Relaxed structures from a DFT study of an adlayer of SiH3 on Ru(0001)

They can include metastable forms and reference structures, such as a clean host or a free molecule. Learned potentials proposed many of the starting structures, and made any amorphous part.

A slab (H21Ru64Si7), relaxed in rev-vdW-DF2 with the first 32 atoms held:
92
Lattice="10.8425 0 0 -5.4212 9.3898 0 0 0 22.5" pbc="T T F"
Ru 0 1.565 6
Ru 2.711 1.565 6
Ru 5.421 1.565 6
Ru 8.132 1.565 6
Ru -1.355 3.912 6
Ru 1.355 3.912 6
Ru 4.066 3.912 6
Ru 6.777 3.912 6
Ru -2.711 6.26 6
Ru 0 6.26 6
Ru 2.711 6.26 6
Ru 5.421 6.26 6
Ru -4.066 8.607 6
Ru -1.355 8.607 6
Ru 1.355 8.607 6
Ru 4.066 8.607 6
Ru 1.355 0.783 8.138
Ru 4.066 0.783 8.138
Ru 6.777 0.783 8.138
Ru 9.487 0.783 8.138
Ru 0 3.13 8.138
Ru 2.711 3.13 8.138
Ru 5.421 3.13 8.138
Ru 8.132 3.13 8.138
Ru -1.355 5.477 8.138
Ru 1.355 5.477 8.138
Ru 4.066 5.477 8.138
Ru 6.777 5.477 8.138
Ru -2.711 7.825 8.138
Ru 0 7.825 8.138
Ru 2.711 7.825 8.138
Ru 5.421 7.825 8.138
Ru -1.349 3.915 10.244
Ru 4.079 3.905 10.244
Ru -0.001 6.246 10.25
Ru -4.067 8.602 10.245
Ru 1.362 8.602 10.25
Ru 0 1.552 10.267
Ru 2.729 1.564 10.265
Ru 5.419 1.574 10.251
Ru 8.14 1.562 10.264
Ru 1.349 3.92 10.268
Ru 6.773 3.922 10.268
Ru -2.711 6.245 10.269
Ru 2.713 6.254 10.263
Ru 5.439 6.258 10.268
Ru -1.352 8.608 10.264
Ru 4.084 8.604 10.251
Ru 1.375 0.827 12.342
Ru 6.811 0.755 12.343
Ru 0.029 3.092 12.347
Ru 2.667 3.121 12.341
Ru 2.674 7.805 12.344
Ru 0.01 7.869 12.344
Ru 4.049 0.761 12.364
Ru 9.484 0.807 12.363
Ru 8.095 3.103 12.354
Ru 5.441 3.167 12.429
Ru -1.392 5.47 12.426
Ru 1.381 5.471 12.365
Ru 4.065 5.523 12.354
Ru 6.779 5.476 12.414
Ru -2.667 7.803 12.357
Ru 5.444 7.792 12.429
H 6.927 0.601 14.038
H 1.452 0.976 14.044
H 0.11 2.938 14.047
H 8.016 2.885 14.04
H 2.488 3.134 14.042
H 3.891 5.698 14.037
H 2.475 7.795 14.038
H -2.433 7.854 14.041
H 0.071 8.047 14.039
H 4.035 0.686 14.096
H 9.4 0.854 14.096
Si 5.502 1.588 14.143
Si -1.376 3.855 14.137
Si 4.026 3.958 14.136
H 1.459 5.512 14.096
Si -0.063 6.318 14.143
Si 4.048 8.525 14.145
Si -4.004 8.621 14.135
Si 6.771 5.481 14.899
H 5.553 1.595 15.64
H -1.353 3.825 15.631
H 3.985 3.953 15.63
H 6.861 4.132 15.569
H 5.557 6.078 15.567
H -2.947 6.234 15.567
H -0.095 6.361 15.639
H 4.025 8.476 15.642
H -3.992 8.658 15.629

A slab (H21Ru64Si7), relaxed in rev-vdW-DF2 with the first 32 atoms held:
92
Lattice="10.8425 0 0 -5.4212 9.3898 0 0 0 22.5" pbc="T T F"
Ru 0 1.565 6
Ru 2.711 1.565 6
Ru 5.421 1.565 6
Ru 8.132 1.565 6
Ru -1.355 3.912 6
Ru 1.355 3.912 6
Ru 4.066 3.912 6
Ru 6.777 3.912 6
Ru -2.711 6.26 6
Ru 0 6.26 6
Ru 2.711 6.26 6
Ru 5.421 6.26 6
Ru -4.066 8.607 6
Ru -1.355 8.607 6
Ru 1.355 8.607 6
Ru 4.066 8.607 6
Ru 1.355 0.783 8.138
Ru 4.066 0.783 8.138
Ru 6.777 0.783 8.138
Ru 9.487 0.783 8.138
Ru 0 3.13 8.138
Ru 2.711 3.13 8.138
Ru 5.421 3.13 8.138
Ru 8.132 3.13 8.138
Ru -1.355 5.477 8.138
Ru 1.355 5.477 8.138
Ru 4.066 5.477 8.138
Ru 6.777 5.477 8.138
Ru -2.711 7.825 8.138
Ru 0 7.825 8.138
Ru 2.711 7.825 8.138
Ru 5.421 7.825 8.138
Ru 5.418 1.569 10.243
Ru 4.073 3.901 10.241
Ru 5.429 6.258 10.246
Ru -4.062 8.617 10.242
Ru 4.086 8.601 10.247
Ru 0.012 1.555 10.271
Ru 2.714 1.564 10.27
Ru 8.14 1.564 10.263
Ru -1.355 3.931 10.265
Ru 1.347 3.916 10.266
Ru 6.78 3.909 10.263
Ru -2.688 6.241 10.258
Ru -0.017 6.247 10.265
Ru 2.712 6.257 10.26
Ru -1.348 8.599 10.257
Ru 1.36 8.604 10.256
Ru 6.81 0.756 12.339
Ru 2.668 3.12 12.35
Ru 4.066 5.538 12.345
Ru 2.697 7.82 12.344
Ru 5.441 7.829 12.321
Ru -2.727 7.881 12.336
Ru 1.364 0.782 12.394
Ru 4.03 0.751 12.356
Ru 9.489 0.793 12.361
Ru 0.037 3.092 12.356
Ru 5.436 3.145 12.408
Ru 8.081 3.091 12.367
Ru 1.396 5.469 12.354
Ru 6.715 5.462 12.363
Ru 0.009 7.874 12.352
Ru -1.373 5.478 12.635
H 6.919 0.598 14.034
H 0.185 2.955 14.047
H 3.981 5.722 14.039
H -2.763 8.092 14.02
H 4.051 0.61 14.075
H 9.326 0.816 14.088
Si 5.481 1.564 14.133
H 7.904 2.96 14.061
H 2.543 3.256 14.064
Si 4.09 3.979 14.133
H 6.476 5.422 14.052
H 1.605 5.473 14.06
H 2.601 7.878 14.068
H 0.075 8.057 14.059
Si 4.201 8.514 14.149
Si -1.363 3.729 14.173
Si 0.124 6.34 14.178
Si -2.902 6.375 14.164
Si 1.464 0.851 14.9
H 0.233 1.409 15.575
H 2.563 1.649 15.55
H 5.528 1.572 15.63
H 4.123 4.02 15.629
H 4.202 8.443 15.645
H -3.819 8.908 15.594
H -1.364 3.692 15.668
H -2.93 6.401 15.659
H 0.155 6.36 15.675

A slab (H21Ru64Si7), relaxed in rev-vdW-DF2 with the first 32 atoms held:
92
Lattice="10.8425 0 0 -5.4212 9.3898 0 0 0 22.5" pbc="T T F"
Ru 0 1.565 6
Ru 2.711 1.565 6
Ru 5.421 1.565 6
Ru 8.132 1.565 6
Ru -1.355 3.912 6
Ru 1.355 3.912 6
Ru 4.066 3.912 6
Ru 6.777 3.912 6
Ru -2.711 6.26 6
Ru 0 6.26 6
Ru 2.711 6.26 6
Ru 5.421 6.26 6
Ru -4.066 8.607 6
Ru -1.355 8.607 6
Ru 1.355 8.607 6
Ru 4.066 8.607 6
Ru 1.355 0.783 8.138
Ru 4.066 0.783 8.138
Ru 6.777 0.783 8.138
Ru 9.487 0.783 8.138
Ru 0 3.13 8.138
Ru 2.711 3.13 8.138
Ru 5.421 3.13 8.138
Ru 8.132 3.13 8.138
Ru -1.355 5.477 8.138
Ru 1.355 5.477 8.138
Ru 4.066 5.477 8.138
Ru 6.777 5.477 8.138
Ru -2.711 7.825 8.138
Ru 0 7.825 8.138
Ru 2.711 7.825 8.138
Ru 5.421 7.825 8.138
Ru 5.42 1.572 10.243
Ru 4.077 3.901 10.242
Ru 2.715 6.253 10.235
Ru 1.356 8.604 10.238
Ru 4.065 8.6 10.244
Ru 0.014 1.551 10.267
Ru 2.715 1.561 10.27
Ru 8.141 1.567 10.267
Ru -1.355 3.931 10.264
Ru 1.351 3.912 10.261
Ru 6.784 3.912 10.27
Ru -2.687 6.242 10.263
Ru -0.016 6.247 10.261
Ru 5.432 6.26 10.268
Ru -4.067 8.618 10.267
Ru -1.351 8.597 10.259
Ru 6.823 0.746 12.35
Ru 0.046 3.092 12.35
Ru 1.408 5.474 12.348
Ru 4.062 5.535 12.346
Ru 2.696 7.812 12.293
Ru -2.715 7.881 12.345
Ru 1.378 0.793 12.386
Ru 4.042 0.752 12.352
Ru 9.503 0.793 12.359
Ru 2.676 3.12 12.35
Ru 5.445 3.144 12.409
Ru 8.091 3.09 12.372
Ru 6.726 5.459 12.37
Ru 5.437 7.831 12.368
Ru 0.023 7.874 12.353
Ru -1.354 5.478 12.636
H 6.939 0.574 14.042
H 0.209 2.974 14.039
H 1.634 5.479 14.05
H 3.957 5.725 14.037
H -2.747 8.08 14.035
H 4.075 0.604 14.071
H 9.528 0.83 14.091
Si 5.496 1.565 14.135
H 7.932 2.939 14.065
H 2.553 3.253 14.066
Si 4.104 3.98 14.134
H 6.503 5.425 14.063
H 5.48 7.851 14.099
H 0.124 8.066 14.055
Si 3.894 8.516 14.139
Si -1.345 3.729 14.172
Si -2.861 6.36 14.172
Si 0.161 6.352 14.175
Si 1.483 0.865 14.901
H 0.299 1.51 15.58
H 2.641 1.57 15.556
H 5.546 1.571 15.632
H 4.133 4.025 15.631
H 3.797 8.466 15.633
H -3.909 8.908 15.581
H -1.343 3.692 15.667
H -2.893 6.384 15.668
H 0.187 6.365 15.672

A slab (H21Ru64Si7), relaxed in rev-vdW-DF2 with the first 32 atoms held:
92
Lattice="10.8425 0 0 -5.4212 9.3898 0 0 0 22.5" pbc="T T F"
Ru 0 1.565 6
Ru 2.711 1.565 6
Ru 5.421 1.565 6
Ru 8.132 1.565 6
Ru -1.355 3.912 6
Ru 1.355 3.912 6
Ru 4.066 3.912 6
Ru 6.777 3.912 6
Ru -2.711 6.26 6
Ru 0 6.26 6
Ru 2.711 6.26 6
Ru 5.421 6.26 6
Ru -4.066 8.607 6
Ru -1.355 8.607 6
Ru 1.355 8.607 6
Ru 4.066 8.607 6
Ru 1.355 0.783 8.138
Ru 4.066 0.783 8.138
Ru 6.777 0.783 8.138
Ru 9.487 0.783 8.138
Ru 0 3.13 8.138
Ru 2.711 3.13 8.138
Ru 5.421 3.13 8.138
Ru 8.132 3.13 8.138
Ru -1.355 5.477 8.138
Ru 1.355 5.477 8.138
Ru 4.066 5.477 8.138
Ru 6.777 5.477 8.138
Ru -2.711 7.825 8.138
Ru 0 7.825 8.138
Ru 2.711 7.825 8.138
Ru 5.421 7.825 8.138
Ru 2.725 1.566 10.235
Ru 5.427 1.57 10.239
Ru 4.075 3.914 10.244
Ru -4.059 8.614 10.235
Ru 1.351 8.609 10.24
Ru 0.004 1.551 10.274
Ru 8.155 1.554 10.273
Ru -1.358 3.929 10.253
Ru 1.35 3.924 10.256
Ru 6.777 3.91 10.265
Ru -2.691 6.245 10.259
Ru -0.014 6.25 10.261
Ru 2.728 6.245 10.286
Ru 5.412 6.242 10.28
Ru -1.351 8.596 10.257
Ru 4.072 8.617 10.254
Ru 1.364 0.788 12.319
Ru 4.023 0.751 12.347
Ru 0.03 3.114 12.342
Ru 2.647 3.092 12.332
Ru 2.67 7.849 12.332
Ru 5.466 7.827 12.334
Ru -2.725 7.893 12.348
Ru 6.833 0.749 12.351
Ru 9.529 0.785 12.427
Ru 5.446 3.124 12.397
Ru 8.083 3.084 12.363
Ru 6.728 5.44 12.368
Ru 1.39 5.455 12.364
Ru 0.003 7.881 12.351
Ru -1.373 5.493 12.618
Ru 4.055 5.505 12.563
H 7.09 0.643 14.009
H 2.477 2.975 14.037
H 7.873 2.983 14.05
H 0.267 3.216 14.007
H 5.725 7.713 13.995
H 2.418 7.999 14.01
H -2.776 8.136 14.037
H 3.934 0.649 14.06
Si 5.49 1.478 14.115
Si -1.387 3.759 14.15
H 6.545 5.344 14.064
H 1.575 5.408 14.067
Si 4.033 7.358 14.136
H 0.032 8.079 14.054
H 9.581 0.786 14.244
Si 4.035 3.719 14.15
Si -2.872 6.38 14.161
Si 0.12 6.352 14.166
H 4.004 5.563 14.254
Si 0.408 0.799 14.494
H 0.471 1.934 15.483
H -4.927 9.036 15.463
H 5.544 1.411 15.612
H -1.371 3.714 15.645
H 3.992 3.777 15.649
H 4.038 7.397 15.628
H -2.91 6.411 15.658
H 0.151 6.38 15.664

A slab (H24Ru64Si8), relaxed in rev-vdW-DF2 with the first 32 atoms held:
96
Lattice="10.8425 0 0 -5.4212 9.3898 0 0 0 22.5" pbc="T T F"
Ru 0 1.565 6
Ru 2.711 1.565 6
Ru 5.421 1.565 6
Ru 8.132 1.565 6
Ru -1.355 3.912 6
Ru 1.355 3.912 6
Ru 4.066 3.912 6
Ru 6.777 3.912 6
Ru -2.711 6.26 6
Ru 0 6.26 6
Ru 2.711 6.26 6
Ru 5.421 6.26 6
Ru -4.066 8.607 6
Ru -1.355 8.607 6
Ru 1.355 8.607 6
Ru 4.066 8.607 6
Ru 1.355 0.783 8.138
Ru 4.066 0.783 8.138
Ru 6.777 0.783 8.138
Ru 9.487 0.783 8.138
Ru 0 3.13 8.138
Ru 2.711 3.13 8.138
Ru 5.421 3.13 8.138
Ru 8.132 3.13 8.138
Ru -1.355 5.477 8.138
Ru 1.355 5.477 8.138
Ru 4.066 5.477 8.138
Ru 6.777 5.477 8.138
Ru -2.711 7.825 8.138
Ru 0 7.825 8.138
Ru 2.711 7.825 8.138
Ru 5.421 7.825 8.138
Ru 2.725 1.569 10.227
Ru 5.429 1.57 10.232
Ru 1.346 3.925 10.233
Ru 4.072 3.917 10.239
Ru 6.777 3.914 10.231
Ru -4.06 8.611 10.233
Ru -1.35 8.596 10.226
Ru 1.35 8.609 10.241
Ru 8.158 1.55 10.272
Ru 0.001 1.552 10.278
Ru -1.358 3.95 10.259
Ru -2.668 6.232 10.272
Ru -0.033 6.241 10.267
Ru 2.727 6.247 10.292
Ru 5.412 6.243 10.286
Ru 4.072 8.618 10.26
Ru 1.371 0.787 12.303
Ru 4.027 0.757 12.329
Ru 6.831 0.755 12.35
Ru 0.034 3.127 12.346
Ru 2.644 3.095 12.318
Ru 8.065 3.102 12.342
Ru -2.707 7.902 12.335
Ru -0.022 7.894 12.344
Ru 5.441 3.129 12.38
Ru 1.385 5.435 12.371
Ru 6.735 5.423 12.365
Ru 5.473 7.827 12.36
Ru 2.659 7.856 12.36
Ru 9.538 0.794 12.468
Ru 4.055 5.5 12.559
Ru -1.386 5.51 13.203
H 7.103 0.676 14.007
H 2.492 2.956 14.028
H 7.65 3.043 13.961
H 0.362 3.186 13.978
H 1.644 5.215 14.013
H 6.446 5.201 14.002
H 5.693 7.779 14.028
H 2.448 8.129 14.018
H -0.086 8.243 13.988
H -2.709 8.305 13.97
H 3.933 0.693 14.052
Si 5.485 1.488 14.113
Si 4.033 3.709 14.148
Si 4.015 7.344 14.143
Si -1.418 3.333 14.175
Si -3.275 6.613 14.18
Si 0.518 6.589 14.186
H 9.667 0.723 14.28
H 4.02 5.546 14.253
Si 0.51 0.754 14.502
H 0.633 1.903 15.467
H -4.817 9.003 15.484
H 5.546 1.419 15.609
H -1.457 2.851 15.582
H 3.988 3.773 15.646
H -3.741 6.869 15.575
H 1.005 6.873 15.571
H 4.03 7.392 15.635
Si -1.381 5.52 15.757
H -0.195 4.822 16.371
H -2.582 4.855 16.375
H -1.367 6.904 16.355

A slab (H24Ru64Si8), relaxed in rev-vdW-DF2 with the first 32 atoms held:
96
Lattice="10.8425 0 0 -5.4212 9.3898 0 0 0 22.5" pbc="T T F"
Ru 0 1.565 6
Ru 2.711 1.565 6
Ru 5.421 1.565 6
Ru 8.132 1.565 6
Ru -1.355 3.912 6
Ru 1.355 3.912 6
Ru 4.066 3.912 6
Ru 6.777 3.912 6
Ru -2.711 6.26 6
Ru 0 6.26 6
Ru 2.711 6.26 6
Ru 5.421 6.26 6
Ru -4.066 8.607 6
Ru -1.355 8.607 6
Ru 1.355 8.607 6
Ru 4.066 8.607 6
Ru 1.355 0.783 8.138
Ru 4.066 0.783 8.138
Ru 6.777 0.783 8.138
Ru 9.487 0.783 8.138
Ru 0 3.13 8.138
Ru 2.711 3.13 8.138
Ru 5.421 3.13 8.138
Ru 8.132 3.13 8.138
Ru -1.355 5.477 8.138
Ru 1.355 5.477 8.138
Ru 4.066 5.477 8.138
Ru 6.777 5.477 8.138
Ru -2.711 7.825 8.138
Ru 0 7.825 8.138
Ru 2.711 7.825 8.138
Ru 5.421 7.825 8.138
Ru 5.423 1.574 10.239
Ru 1.349 3.914 10.214
Ru 4.078 3.923 10.239
Ru 6.776 3.912 10.24
Ru -4.061 8.626 10.246
Ru -1.354 8.593 10.231
Ru 1.351 8.609 10.237
Ru 4.071 8.599 10.233
Ru 0.013 1.562 10.267
Ru 2.708 1.562 10.256
Ru 8.135 1.561 10.256
Ru -1.345 3.955 10.292
Ru -2.677 6.235 10.265
Ru -0.027 6.241 10.257
Ru 2.727 6.246 10.289
Ru 5.419 6.242 10.285
Ru 4.034 0.755 12.326
Ru 6.811 0.751 12.339
Ru 9.49 0.767 12.348
Ru 0.002 3.136 12.349
Ru 2.639 3.1 12.321
Ru 2.657 7.844 12.347
Ru -2.706 7.89 12.339
Ru -0.022 7.875 12.335
Ru 5.468 7.857 12.344
Ru 1.37 0.801 12.399
Ru 5.441 3.136 12.393
Ru 8.098 3.128 12.354
Ru 1.363 5.416 12.356
Ru 6.738 5.426 12.365
Ru 4.058 5.534 12.566
Ru -1.366 5.435 13.049
H 6.978 0.58 14.017
H 9.358 0.656 14.041
H 7.879 3.002 14.039
H 2.435 3.085 14.014
H 1.613 5.188 13.997
H 6.463 5.183 13.996
H 2.431 8.023 14.025
H 5.691 8.074 14.004
H -2.642 8.211 13.985
H -0.107 8.169 13.994
H 4.063 0.646 14.053
Si 5.506 1.536 14.127
Si -1.305 2.416 14.129
Si 4.024 3.758 14.143
Si 4.07 7.43 14.148
Si -3.162 6.522 14.184
Si 0.435 6.51 14.184
H 3.996 5.616 14.258
Si 1.436 0.912 14.9
H 1.232 2.263 15.539
Si -1.345 5.082 15.549
H 0.375 0.082 15.587
H 2.695 0.426 15.573
H 5.568 1.503 15.624
H 9.479 2.281 15.611
H 3.975 3.795 15.641
H -3.614 6.772 15.585
H 0.896 6.768 15.582
H 4.079 7.487 15.639
H -0.133 4.338 16.047
H 8.29 4.318 16.027
H -1.368 6.32 16.409

A slab (H24Ru64Si8), relaxed in rev-vdW-DF2 with the first 32 atoms held:
96
Lattice="10.8425 0 0 -5.4212 9.3898 0 0 0 22.5" pbc="T T F"
Ru 0 1.565 6
Ru 2.711 1.565 6
Ru 5.421 1.565 6
Ru 8.132 1.565 6
Ru -1.355 3.912 6
Ru 1.355 3.912 6
Ru 4.066 3.912 6
Ru 6.777 3.912 6
Ru -2.711 6.26 6
Ru 0 6.26 6
Ru 2.711 6.26 6
Ru 5.421 6.26 6
Ru -4.066 8.607 6
Ru -1.355 8.607 6
Ru 1.355 8.607 6
Ru 4.066 8.607 6
Ru 1.355 0.783 8.138
Ru 4.066 0.783 8.138
Ru 6.777 0.783 8.138
Ru 9.487 0.783 8.138
Ru 0 3.13 8.138
Ru 2.711 3.13 8.138
Ru 5.421 3.13 8.138
Ru 8.132 3.13 8.138
Ru -1.355 5.477 8.138
Ru 1.355 5.477 8.138
Ru 4.066 5.477 8.138
Ru 6.777 5.477 8.138
Ru -2.711 7.825 8.138
Ru 0 7.825 8.138
Ru 2.711 7.825 8.138
Ru 5.421 7.825 8.138
Ru 1.361 3.909 10.232
Ru 0.012 6.259 10.235
Ru 2.707 6.251 10.24
Ru -1.358 8.619 10.246
Ru 1.358 8.588 10.235
Ru 4.082 8.608 10.236
Ru 0.036 1.546 10.263
Ru 2.67 1.536 10.297
Ru 5.42 1.563 10.261
Ru 8.139 1.567 10.258
Ru -1.349 3.905 10.252
Ru 4.073 3.91 10.25
Ru 6.789 3.929 10.254
Ru 5.436 6.248 10.27
Ru -2.716 6.254 10.262
Ru -4.067 8.639 10.259
Ru 6.782 0.74 12.31
Ru 9.447 0.738 12.342
Ru 0.01 3.194 12.339
Ru -1.402 5.454 12.335
Ru -2.66 7.806 12.341
Ru 5.366 7.803 12.349
Ru -0.006 7.872 12.338
Ru 2.718 7.855 12.33
Ru 4.066 0.756 12.373
Ru 5.447 3.117 12.381
Ru 8.144 3.143 12.39
Ru 2.689 3.159 12.367
Ru 1.35 5.453 12.398
Ru 4.115 5.455 12.358
Ru 6.776 5.481 12.427
Ru 1.349 0.833 13.011
H 6.798 0.468 13.947
H 9.182 0.526 13.995
H 2.509 3.457 14.002
H 0.063 3.565 13.974
H -1.586 5.413 14.017
H 4.279 5.388 14.04
H -2.346 7.725 13.985
H 5.074 7.744 14.007
H 4.216 0.681 14.084
Si 4.034 2.418 14.124
H 8.294 3.183 14.1
Si -0.048 6.237 14.12
Si 2.732 6.219 14.127
H 2.75 7.936 14.064
H -0.068 7.976 14.059
Si -0.481 1.854 14.175
Si 6.776 2.303 14.179
Si -4.053 8.161 14.167
Si 6.692 5.25 14.894
H 6.513 3.842 15.438
Si 1.659 1.057 15.529
H 6.875 1.861 15.603
H -0.906 2.118 15.58
H 4.08 2.558 15.607
H -0.077 6.202 15.617
H 2.753 6.175 15.624
H -4.023 7.809 15.61
H -2.91 5.616 15.675
H 5.558 5.868 15.671
H 2.934 0.431 16.03
H 1.688 2.496 15.982
H 0.602 0.452 16.413
